Relaxed point defects in Ni4B3 (C2/c)

Each is one defect in a periodic cell, named by the atoms that it adds and removes. Nearby atoms may have rearranged, and its site needn't be the most stable one. Unless it was free, the lattice is the bulk crystal's, which may come from another functional.

One interstitial Al atom (AlB36Ni48), relaxed in r2SCAN with the lattice free:
85
Lattice="4.7991 2.4657 -7.7039 0.0268 9.7999 -0.003 9.4163 -2.4239 0.1419" pbc="T T T"
Ni 5.104 6.123 -7.67
Ni 7.695 11.041 -7.658
Ni 8.271 3.694 -7.64
Ni 7.674 6.127 -7.65
Ni 11.404 6.162 -7.593
Ni 5.139 11.043 -7.65
Ni 11.43 1.309 -7.475
Ni 13.942 6.141 -7.545
B 6.394 4.54 -7.231
B 9.531 7.003 -7.161
B 6.397 9.451 -7.19
B 9.544 2.119 -7.147
B 12.598 4.501 -7.086
B 12.701 9.477 -7.118
Ni 6.203 2.872 -6.086
Ni 6.329 7.719 -6.08
Al 3.818 4.539 -6.019
Ni 9.516 5.235 -6.039
Ni 12.596 7.749 -5.994
Ni 9.398 10.068 -6.042
B 7.61 4.466 -5.769
B 4.442 6.997 -5.82
B 4.382 1.979 -5.721
Ni 11.331 3.36 -5.731
B 10.694 6.982 -5.674
B 7.529 9.358 -5.7
B 10.526 1.703 -5.56
Ni 5.843 5.37 -5.381
Ni 8.788 7.678 -5.364
Ni 5.652 10.135 -5.398
Ni 11.854 0.232 -5.254
Ni 8.775 2.797 -5.345
Ni 12.062 5.456 -5.291
B 5.572 2.074 -4.291
B 5.583 7.03 -4.259
B 8.714 4.564 -4.232
B 11.865 7.075 -4.157
B 8.689 9.413 -4.228
B 11.762 2.06 -4.127
Ni 3.699 6.105 -4.018
Ni 3.683 1.232 -3.816
Ni 7.401 1.233 -3.771
Ni 4.281 3.678 -3.812
Ni 6.843 3.705 -3.828
Ni 4.293 8.561 -3.751
Ni 6.826 8.593 -3.783
Ni 9.917 1.232 -3.681
Ni 7.444 6.14 -3.699
Ni 9.998 6.156 -3.739
Ni 10.548 8.579 -3.693
Ni 10.518 3.72 -3.564
B 2.436 7.708 -3.356
B 5.521 0.381 -3.323
B 2.394 2.823 -3.337
B 8.65 2.846 -3.264
B 5.554 5.282 -3.329
B 8.682 7.727 -3.286
Ni 5.446 2.158 -2.268
Ni 8.58 -0.33 -2.193
Ni 2.331 4.556 -2.208
Ni 5.438 6.986 -2.193
Ni 2.377 9.452 -2.243
Ni 8.6 4.562 -2.129
B 6.717 0.467 -1.914
B 3.569 2.89 -1.873
B 9.895 7.749 -1.878
B 6.718 5.356 -1.831
B 3.575 7.795 -1.836
B 9.85 2.918 -1.747
Ni 1.696 2.085 -1.589
Ni 4.834 -0.38 -1.533
Ni 7.982 2.125 -1.494
Ni 4.827 4.577 -1.537
Ni 1.69 7.036 -1.542
Ni 7.981 7.001 -1.487
B 1.624 0.346 -0.464
B 7.881 0.395 -0.391
B 4.745 2.853 -0.437
B 1.61 5.285 -0.436
B 4.773 7.726 -0.394
B 7.902 5.284 -0.35
Ni 5.985 1.259 -0.175
Ni 9.187 -1.241 -0.088
Ni 3.467 6.121 0.039
Ni 6.031 6.144 0.076
